Relaxed structures from a DFT study of these cases:
- the reaction SiMe3(OMe) → SiMe3* + OMe* (SiMe3(OMe) = methoxytrimethylsilane) on bare Cu(111)
- the reaction SiMe3(OMe) → C4H11OSi* + H* (by C-H scission; SiMe3(OMe) = methoxytrimethylsilane) on bare Cu(111)
- methoxytrimethylsilane adsorbed on bare Cu(111)

They can include metastable forms and reference structures, such as a clean host or a free molecule. Learned potentials proposed many of the starting structures, and made any amorphous part.

A slab (C4Cu64H12OSi), relaxed in r2SCAN+rVV10 with the first 32 atoms held:
82
Lattice="10.07 0 0 -5.035 8.7209 0 0 0 27.5" pbc="T T F"
Cu 0 1.454 6
Cu 2.518 1.454 6
Cu 5.035 1.454 6
Cu 7.552 1.454 6
Cu -1.259 3.634 6
Cu 1.259 3.634 6
Cu 3.776 3.634 6
Cu 6.294 3.634 6
Cu -2.518 5.814 6
Cu 0 5.814 6
Cu 2.518 5.814 6
Cu 5.035 5.814 6
Cu -3.776 7.994 6
Cu -1.259 7.994 6
Cu 1.259 7.994 6
Cu 3.776 7.994 6
Cu 1.259 0.727 8.056
Cu 3.776 0.727 8.056
Cu 6.294 0.727 8.056
Cu 8.811 0.727 8.056
Cu 0 2.907 8.056
Cu 2.518 2.907 8.056
Cu 5.035 2.907 8.056
Cu 7.552 2.907 8.056
Cu -1.259 5.087 8.056
Cu 1.259 5.087 8.056
Cu 3.776 5.087 8.056
Cu 6.294 5.087 8.056
Cu -2.518 7.267 8.056
Cu 0 7.267 8.056
Cu 2.518 7.267 8.056
Cu 5.035 7.267 8.056
Cu 2.51 0.004 10.096
Cu 5.026 0.007 10.094
Cu 7.545 0.004 10.093
Cu 10.061 0.006 10.093
Cu 1.25 2.183 10.093
Cu 3.768 2.183 10.098
Cu 6.285 2.183 10.097
Cu 8.805 2.184 10.096
Cu -0.008 4.38 10.126
Cu 2.51 4.363 10.093
Cu 5.027 4.365 10.095
Cu 7.544 4.364 10.097
Cu -1.254 6.54 10.129
Cu 1.237 6.54 10.124
Cu 3.768 6.549 10.088
Cu 6.287 6.547 10.093
Cu -0.009 1.457 12.135
Cu 2.507 1.459 12.14
Cu 5.024 1.462 12.139
Cu 7.542 1.458 12.135
Cu -1.276 3.629 12.126
Cu 1.257 3.625 12.119
Cu 3.77 3.636 12.133
Cu 6.279 3.635 12.129
Cu -2.54 5.817 12.119
Cu 2.524 5.819 12.105
Cu 5.022 5.82 12.123
Cu -3.789 8.006 12.126
Cu -1.27 8.015 12.128
Cu 1.25 8.016 12.122
Cu 3.768 8.003 12.128
Cu -0.016 5.818 12.273
H -3.037 5.763 14.41
H 2.174 6.296 14.392
H -1.543 3.153 14.712
O 0.192 5.83 14.671
H 1.883 4.633 14.951
C 1.559 5.674 15.054
H -2.415 7.259 15.123
C -2.57 6.193 15.306
C -1.165 3.479 15.688
Si -0.992 5.33 15.76
H -0.21 2.973 15.851
H 1.72 6.011 16.08
H -3.298 6.089 16.116
H 8.204 3.121 16.447
C -0.485 5.854 17.481
H -0.237 6.917 17.52
H 0.365 5.29 17.87
H -1.322 5.688 18.164

A slab (C4Cu64H12OSi), relaxed in r2SCAN+rVV10 with the first 32 atoms held:
82
Lattice="10.07 0 0 -5.035 8.7209 0 0 0 27.5" pbc="T T F"
Cu 0 1.454 6
Cu 2.518 1.454 6
Cu 5.035 1.454 6
Cu 7.552 1.454 6
Cu -1.259 3.634 6
Cu 1.259 3.634 6
Cu 3.776 3.634 6
Cu 6.294 3.634 6
Cu -2.518 5.814 6
Cu 0 5.814 6
Cu 2.518 5.814 6
Cu 5.035 5.814 6
Cu -3.776 7.994 6
Cu -1.259 7.994 6
Cu 1.259 7.994 6
Cu 3.776 7.994 6
Cu 1.259 0.727 8.056
Cu 3.776 0.727 8.056
Cu 6.294 0.727 8.056
Cu 8.811 0.727 8.056
Cu 0 2.907 8.056
Cu 2.518 2.907 8.056
Cu 5.035 2.907 8.056
Cu 7.552 2.907 8.056
Cu -1.259 5.087 8.056
Cu 1.259 5.087 8.056
Cu 3.776 5.087 8.056
Cu 6.294 5.087 8.056
Cu -2.518 7.267 8.056
Cu 0 7.267 8.056
Cu 2.518 7.267 8.056
Cu 5.035 7.267 8.056
Cu 2.507 0.004 10.096
Cu 5.026 0.006 10.096
Cu 7.545 0.002 10.093
Cu 10.064 0.004 10.094
Cu 1.25 2.184 10.093
Cu 3.767 2.186 10.098
Cu 6.285 2.186 10.096
Cu 8.805 2.184 10.09
Cu -0.007 4.379 10.123
Cu 2.513 4.365 10.096
Cu 5.026 4.366 10.099
Cu 7.542 4.366 10.094
Cu -1.255 6.538 10.126
Cu 1.239 6.538 10.126
Cu 3.768 6.545 10.097
Cu 6.285 6.548 10.096
Cu -0.008 1.456 12.128
Cu 2.507 1.461 12.135
Cu 5.023 1.467 12.13
Cu 7.544 1.461 12.125
Cu -1.278 3.626 12.107
Cu 1.263 3.629 12.119
Cu 3.77 3.639 12.14
Cu 6.28 3.639 12.136
Cu -2.543 5.819 12.125
Cu 2.521 5.815 12.131
Cu 5.026 5.82 12.142
Cu -3.789 8 12.136
Cu -1.275 8.012 12.125
Cu 1.251 8.011 12.119
Cu 3.772 8 12.129
Cu -0.009 5.826 12.263
H -0.576 3.668 14.343
H 1.335 8.522 14.422
O -0.075 5.631 14.679
H -1.666 8.426 14.669
C -0.775 4.453 15.082
H -1.857 4.623 15.121
H 2.365 7.327 15.223
C 1.47 7.943 15.344
C -1.598 7.905 15.632
H -2.483 7.27 15.72
Si -0.023 6.921 15.759
H -0.418 4.102 16.053
H 1.658 8.666 16.143
H -1.65 8.664 16.417
C 0.158 6.246 17.492
H 1.017 5.575 17.575
H -0.728 5.71 17.835
H 0.323 7.078 18.182

A slab (C4Cu64H12OSi), relaxed in r2SCAN+rVV10 with the first 32 atoms held:
82
Lattice="10.07 0 0 -5.035 8.7209 0 0 0 27.5" pbc="T T F"
Cu 0 1.454 6
Cu 2.518 1.454 6
Cu 5.035 1.454 6
Cu 7.552 1.454 6
Cu -1.259 3.634 6
Cu 1.259 3.634 6
Cu 3.776 3.634 6
Cu 6.294 3.634 6
Cu -2.518 5.814 6
Cu 0 5.814 6
Cu 2.518 5.814 6
Cu 5.035 5.814 6
Cu -3.776 7.994 6
Cu -1.259 7.994 6
Cu 1.259 7.994 6
Cu 3.776 7.994 6
Cu 1.259 0.727 8.056
Cu 3.776 0.727 8.056
Cu 6.294 0.727 8.056
Cu 8.811 0.727 8.056
Cu 0 2.907 8.056
Cu 2.518 2.907 8.056
Cu 5.035 2.907 8.056
Cu 7.552 2.907 8.056
Cu -1.259 5.087 8.056
Cu 1.259 5.087 8.056
Cu 3.776 5.087 8.056
Cu 6.294 5.087 8.056
Cu -2.518 7.267 8.056
Cu 0 7.267 8.056
Cu 2.518 7.267 8.056
Cu 5.035 7.267 8.056
Cu 2.509 0.004 10.096
Cu 5.026 0.007 10.096
Cu 7.545 0.005 10.094
Cu 10.062 0.007 10.094
Cu 1.249 2.183 10.094
Cu 3.768 2.182 10.098
Cu 6.286 2.183 10.097
Cu 8.804 2.184 10.097
Cu -0.008 4.379 10.127
Cu 2.509 4.362 10.093
Cu 5.027 4.365 10.097
Cu 7.544 4.364 10.099
Cu -1.254 6.539 10.127
Cu 1.239 6.54 10.124
Cu 3.769 6.549 10.089
Cu 6.287 6.547 10.093
Cu -0.01 1.457 12.138
Cu 2.506 1.459 12.137
Cu 5.026 1.461 12.138
Cu 7.543 1.459 12.14
Cu -1.274 3.627 12.13
Cu 1.256 3.624 12.122
Cu 3.771 3.634 12.132
Cu 6.279 3.633 12.131
Cu -2.538 5.819 12.12
Cu 2.527 5.817 12.105
Cu 5.025 5.821 12.127
Cu -3.79 8.003 12.129
Cu -1.271 8.012 12.128
Cu 1.253 8.016 12.122
Cu 3.767 8.004 12.128
Cu -0.012 5.821 12.268
H 2.193 5.311 14.361
H -3.01 5.763 14.465
O 0.221 5.781 14.683
H -1.566 8.418 14.673
H 1.93 6.934 15.039
C 1.591 5.893 15.069
H -2.332 4.303 15.192
C -2.519 5.367 15.361
C -1.177 8.127 15.656
Si -0.958 6.283 15.775
H -0.234 8.66 15.804
H 1.752 5.479 16.067
H 6.836 5.462 16.184
H -1.886 8.487 16.407
C -0.414 5.82 17.501
H -0.152 4.762 17.572
H 0.436 6.407 17.854
H -1.241 5.999 18.193

A slab (C4Cu64H12OSi), relaxed in r2SCAN+rVV10 with the first 32 atoms held:
82
Lattice="10.07 0 0 -5.035 8.7209 0 0 0 27.5" pbc="T T F"
Cu 0 1.454 6
Cu 2.518 1.454 6
Cu 5.035 1.454 6
Cu 7.552 1.454 6
Cu -1.259 3.634 6
Cu 1.259 3.634 6
Cu 3.776 3.634 6
Cu 6.294 3.634 6
Cu -2.518 5.814 6
Cu 0 5.814 6
Cu 2.518 5.814 6
Cu 5.035 5.814 6
Cu -3.776 7.994 6
Cu -1.259 7.994 6
Cu 1.259 7.994 6
Cu 3.776 7.994 6
Cu 1.259 0.727 8.056
Cu 3.776 0.727 8.056
Cu 6.294 0.727 8.056
Cu 8.811 0.727 8.056
Cu 0 2.907 8.056
Cu 2.518 2.907 8.056
Cu 5.035 2.907 8.056
Cu 7.552 2.907 8.056
Cu -1.259 5.087 8.056
Cu 1.259 5.087 8.056
Cu 3.776 5.087 8.056
Cu 6.294 5.087 8.056
Cu -2.518 7.267 8.056
Cu 0 7.267 8.056
Cu 2.518 7.267 8.056
Cu 5.035 7.267 8.056
Cu 2.51 0.005 10.102
Cu 5.026 0.006 10.1
Cu 7.542 0.006 10.099
Cu 10.062 0.006 10.102
Cu 1.251 2.187 10.1
Cu 3.768 2.184 10.098
Cu 6.284 2.185 10.1
Cu 8.802 2.186 10.1
Cu -0.008 4.366 10.101
Cu 2.509 4.365 10.1
Cu 5.026 4.364 10.101
Cu 7.544 4.364 10.1
Cu -1.267 6.545 10.101
Cu 1.249 6.546 10.1
Cu 3.767 6.544 10.102
Cu 6.286 6.545 10.103
Cu -0.01 1.466 12.132
Cu 2.508 1.463 12.137
Cu 5.023 1.46 12.139
Cu 7.54 1.463 12.136
Cu -1.269 3.641 12.139
Cu 1.248 3.641 12.141
Cu 3.764 3.637 12.134
Cu 6.283 3.639 12.139
Cu -2.525 5.817 12.134
Cu -0.01 5.82 12.141
Cu 2.503 5.819 12.136
Cu 5.024 5.817 12.14
Cu -3.785 8.002 12.139
Cu -1.266 8 12.137
Cu 1.246 8 12.136
Cu 3.763 8.002 12.128
H -3.658 7.624 14.515
H 3.342 8.325 14.596
H 5.082 5.561 14.704
H 3.339 5.729 15.015
H 1.663 0.458 15.292
H 8.755 1.1 15.444
C 4.301 5.472 15.479
C -3.58 8.124 15.491
C 8.543 0.037 15.592
H 4.265 4.427 15.794
H -2.713 7.694 16.001
H 2.567 8.672 16.142
Si 4.913 7.895 16.47
O 4.575 6.279 16.6
H 0.321 0.841 18.238
C 5.107 8.499 18.214
H -4.167 7.955 18.727
H 4.185 8.357 18.781

A slab (C4Cu64H12OSi), relaxed in r2SCAN+rVV10 with the first 32 atoms held:
82
Lattice="10.07 0 0 -5.035 8.7209 0 0 0 27.5" pbc="T T F"
Cu 0 1.454 6
Cu 2.518 1.454 6
Cu 5.035 1.454 6
Cu 7.552 1.454 6
Cu -1.259 3.634 6
Cu 1.259 3.634 6
Cu 3.776 3.634 6
Cu 6.294 3.634 6
Cu -2.518 5.814 6
Cu 0 5.814 6
Cu 2.518 5.814 6
Cu 5.035 5.814 6
Cu -3.776 7.994 6
Cu -1.259 7.994 6
Cu 1.259 7.994 6
Cu 3.776 7.994 6
Cu 1.259 0.727 8.056
Cu 3.776 0.727 8.056
Cu 6.294 0.727 8.056
Cu 8.811 0.727 8.056
Cu 0 2.907 8.056
Cu 2.518 2.907 8.056
Cu 5.035 2.907 8.056
Cu 7.552 2.907 8.056
Cu -1.259 5.087 8.056
Cu 1.259 5.087 8.056
Cu 3.776 5.087 8.056
Cu 6.294 5.087 8.056
Cu -2.518 7.267 8.056
Cu 0 7.267 8.056
Cu 2.518 7.267 8.056
Cu 5.035 7.267 8.056
Cu 2.508 0.004 10.098
Cu 5.028 0.004 10.096
Cu 7.544 0.003 10.094
Cu 10.061 0.004 10.099
Cu 1.25 2.186 10.096
Cu 3.767 2.185 10.097
Cu 6.286 2.199 10.125
Cu 8.804 2.185 10.094
Cu -0.008 4.37 10.089
Cu 2.511 4.368 10.093
Cu 5.039 4.36 10.128
Cu 7.532 4.361 10.124
Cu -1.267 6.546 10.093
Cu 1.25 6.548 10.094
Cu 3.769 6.545 10.098
Cu 6.284 6.548 10.096
Cu 7.551 1.446 12.12
Cu -0.008 1.456 12.133
Cu 2.502 1.457 12.131
Cu 5.018 1.451 12.125
Cu -1.252 3.642 12.107
Cu 1.246 3.642 12.126
Cu 3.754 3.638 12.121
Cu -2.526 5.837 12.123
Cu -0.009 5.828 12.129
Cu 2.503 5.826 12.128
Cu 5.023 5.833 12.132
Cu -3.789 8.002 12.141
Cu -1.271 8 12.134
Cu 1.25 8 12.136
Cu 3.765 8 12.142
Cu 6.281 3.638 12.264
H 3.372 3.65 14.386
H -1.576 4.17 14.401
H 4.777 0.967 14.68
O 6.527 3.657 14.698
H 8.248 2.491 14.933
C 7.902 3.523 15.06
C 3.778 3.997 15.346
H 3.917 5.079 15.272
C 5.185 1.271 15.652
H 6.149 0.768 15.768
Si 5.354 3.121 15.779
H -1.998 3.845 16.091
H 3.007 3.8 16.098
H 4.512 0.886 16.424
C 5.869 3.591 17.513
H 6.104 4.655 17.589
H 6.729 3.024 17.874
H 5.039 3.388 18.195

A slab (C4Cu64H12OSi), relaxed in r2SCAN+rVV10 with the first 32 atoms held:
82
Lattice="10.07 0 0 -5.035 8.7209 0 0 0 27.5" pbc="T T F"
Cu 0 1.454 6
Cu 2.518 1.454 6
Cu 5.035 1.454 6
Cu 7.552 1.454 6
Cu -1.259 3.634 6
Cu 1.259 3.634 6
Cu 3.776 3.634 6
Cu 6.294 3.634 6
Cu -2.518 5.814 6
Cu 0 5.814 6
Cu 2.518 5.814 6
Cu 5.035 5.814 6
Cu -3.776 7.994 6
Cu -1.259 7.994 6
Cu 1.259 7.994 6
Cu 3.776 7.994 6
Cu 1.259 0.727 8.056
Cu 3.776 0.727 8.056
Cu 6.294 0.727 8.056
Cu 8.811 0.727 8.056
Cu 0 2.907 8.056
Cu 2.518 2.907 8.056
Cu 5.035 2.907 8.056
Cu 7.552 2.907 8.056
Cu -1.259 5.087 8.056
Cu 1.259 5.087 8.056
Cu 3.776 5.087 8.056
Cu 6.294 5.087 8.056
Cu -2.518 7.267 8.056
Cu 0 7.267 8.056
Cu 2.518 7.267 8.056
Cu 5.035 7.267 8.056
Cu 2.511 0.006 10.097
Cu 5.027 0.005 10.103
Cu 7.544 0.006 10.104
Cu 10.063 0.006 10.1
Cu 1.252 2.185 10.099
Cu 3.768 2.184 10.099
Cu 6.285 2.187 10.1
Cu 8.805 2.187 10.1
Cu -0.007 4.365 10.099
Cu 2.51 4.364 10.1
Cu 5.028 4.365 10.1
Cu 7.545 4.366 10.102
Cu -1.268 6.546 10.099
Cu 1.251 6.547 10.105
Cu 3.77 6.546 10.103
Cu 6.288 6.546 10.099
Cu -0.008 1.462 12.137
Cu 2.507 1.459 12.139
Cu 5.024 1.463 12.136
Cu 7.544 1.466 12.133
Cu -1.268 3.641 12.141
Cu 1.246 3.636 12.135
Cu 3.77 3.636 12.135
Cu 6.286 3.641 12.142
Cu -2.527 5.82 12.142
Cu -0.015 5.817 12.131
Cu 2.509 5.816 12.132
Cu 5.031 5.818 12.133
Cu -3.781 8.001 12.134
Cu -1.273 8 12.136
Cu 1.247 8.002 12.141
Cu 3.769 8.003 12.135
H 2.765 5.375 14.522
H 1.462 8.247 14.501
H 3.907 8.423 14.689
H 4.814 6.915 14.956
H 1.325 4.76 15.33
H 0.052 7.502 15.254
C 4.448 7.829 15.446
C 2.302 5.218 15.508
C 1.013 7.979 15.469
H -4.758 8.415 15.769
H 5.855 0.193 16.001
H 2.926 4.498 16.043
Si 2.149 6.84 16.424
O 3.643 7.541 16.565
H 0.55 6.147 18.171
C 1.548 6.592 18.161
H 2.216 5.931 18.717
H 1.497 7.544 18.694

A slab (C4Cu64H12OSi), relaxed in r2SCAN+rVV10 with the first 32 atoms held:
82
Lattice="10.07 0 0 -5.035 8.7209 0 0 0 27.5" pbc="T T F"
Cu 0 1.454 6
Cu 2.518 1.454 6
Cu 5.035 1.454 6
Cu 7.552 1.454 6
Cu -1.259 3.634 6
Cu 1.259 3.634 6
Cu 3.776 3.634 6
Cu 6.294 3.634 6
Cu -2.518 5.814 6
Cu 0 5.814 6
Cu 2.518 5.814 6
Cu 5.035 5.814 6
Cu -3.776 7.994 6
Cu -1.259 7.994 6
Cu 1.259 7.994 6
Cu 3.776 7.994 6
Cu 1.259 0.727 8.056
Cu 3.776 0.727 8.056
Cu 6.294 0.727 8.056
Cu 8.811 0.727 8.056
Cu 0 2.907 8.056
Cu 2.518 2.907 8.056
Cu 5.035 2.907 8.056
Cu 7.552 2.907 8.056
Cu -1.259 5.087 8.056
Cu 1.259 5.087 8.056
Cu 3.776 5.087 8.056
Cu 6.294 5.087 8.056
Cu -2.518 7.267 8.056
Cu 0 7.267 8.056
Cu 2.518 7.267 8.056
Cu 5.035 7.267 8.056
Cu 5.029 0.001 10.081
Cu 7.548 0.001 10.085
Cu 1.251 2.183 10.09
Cu 3.771 2.204 10.113
Cu 6.291 2.18 10.088
Cu 8.807 2.18 10.089
Cu -2.523 4.387 10.116
Cu -0.01 4.381 10.12
Cu 2.507 4.361 10.087
Cu 5.032 4.368 10.098
Cu -1.273 6.537 10.122
Cu 1.251 6.526 10.143
Cu 3.776 6.543 10.097
Cu 6.269 6.537 10.111
Cu -5.024 8.712 10.121
Cu -2.532 8.716 10.096
Cu -0.004 1.452 12.137
Cu 2.509 1.469 12.125
Cu 5.03 1.461 12.131
Cu 7.548 1.451 12.135
Cu -1.274 3.611 12.112
Cu 1.239 3.616 12.11
Cu 6.293 3.595 12.105
Cu -1.239 8.045 12.088
Cu 1.261 8.014 12.117
Cu 3.753 8.02 12.117
Cu 3.766 3.631 12.187
Cu -2.572 5.821 12.189
Cu -0.025 5.82 12.218
Cu 2.518 5.815 12.169
Cu 5.008 5.805 12.199
Cu -3.776 7.991 12.186
H 3.747 5.075 13.137
C -3.263 6.58 13.959
H -3.377 7.658 14.188
H 5.885 6.101 14.328
O -0.421 5.928 14.352
H 1.431 5.084 14.672
H 7.572 3.58 14.884
Si -1.935 5.977 15.115
C 0.754 5.785 15.165
H 1.25 6.753 15.266
C -2.324 4.26 15.724
H -1.463 8.168 16.144
H 0.503 5.395 16.155
H -1.509 3.845 16.322
H 6.846 4.264 16.345
C -1.763 7.189 16.527
H -2.723 7.311 17.034
H -1.03 6.882 17.277

A slab (C4Cu64H12OSi), relaxed in r2SCAN+rVV10 with the first 32 atoms held:
82
Lattice="10.07 0 0 -5.035 8.7209 0 0 0 27.5" pbc="T T F"
Cu 0 1.454 6
Cu 2.518 1.454 6
Cu 5.035 1.454 6
Cu 7.552 1.454 6
Cu -1.259 3.634 6
Cu 1.259 3.634 6
Cu 3.776 3.634 6
Cu 6.294 3.634 6
Cu -2.518 5.814 6
Cu 0 5.814 6
Cu 2.518 5.814 6
Cu 5.035 5.814 6
Cu -3.776 7.994 6
Cu -1.259 7.994 6
Cu 1.259 7.994 6
Cu 3.776 7.994 6
Cu 1.259 0.727 8.056
Cu 3.776 0.727 8.056
Cu 6.294 0.727 8.056
Cu 8.811 0.727 8.056
Cu 0 2.907 8.056
Cu 2.518 2.907 8.056
Cu 5.035 2.907 8.056
Cu 7.552 2.907 8.056
Cu -1.259 5.087 8.056
Cu 1.259 5.087 8.056
Cu 3.776 5.087 8.056
Cu 6.294 5.087 8.056
Cu -2.518 7.267 8.056
Cu 0 7.267 8.056
Cu 2.518 7.267 8.056
Cu 5.035 7.267 8.056
Cu 5.03 0.003 10.074
Cu 10.062 0.006 10.083
Cu 1.252 2.184 10.093
Cu 3.782 2.173 10.107
Cu 6.279 2.194 10.133
Cu 8.802 2.183 10.089
Cu -0.006 4.368 10.089
Cu 2.508 4.364 10.084
Cu 5.037 4.368 10.114
Cu 7.54 4.368 10.113
Cu -1.277 6.547 10.133
Cu 3.782 6.537 10.115
Cu 6.288 6.535 10.114
Cu 1.249 6.561 10.095
Cu -2.508 8.719 10.107
Cu 2.495 8.72 10.095
Cu 7.57 1.448 12.123
Cu -0.008 1.458 12.138
Cu 2.495 1.466 12.129
Cu -1.231 3.618 12.112
Cu 1.251 3.638 12.138
Cu 3.73 3.62 12.097
Cu 0.014 5.802 12.123
Cu 2.488 5.819 12.113
Cu -3.789 8.041 12.096
Cu 3.756 8.017 12.113
Cu 5.021 1.417 12.19
Cu 6.285 3.557 12.184
Cu -2.455 5.861 12.183
Cu 4.948 5.863 12.173
Cu -1.234 8.024 12.19
Cu 1.228 8.012 12.184
O 6.264 5.106 13.466
Si 0.085 8.67 14.351
H 4.3 2.295 14.839
H 6.067 2.219 14.888
C 6.158 5.174 14.885
H 1.603 6.723 14.892
H -1.478 6.768 14.876
H 2.521 8.234 14.88
H -2.369 8.297 14.855
C 5.152 1.676 15.131
C -1.422 7.828 15.132
C 1.562 7.784 15.146
H 5.251 4.661 15.213
H 6.116 6.218 15.203
H 7.027 4.693 15.345
H 5.115 1.538 16.22
H -1.306 7.909 16.221
H 1.431 7.873 16.232
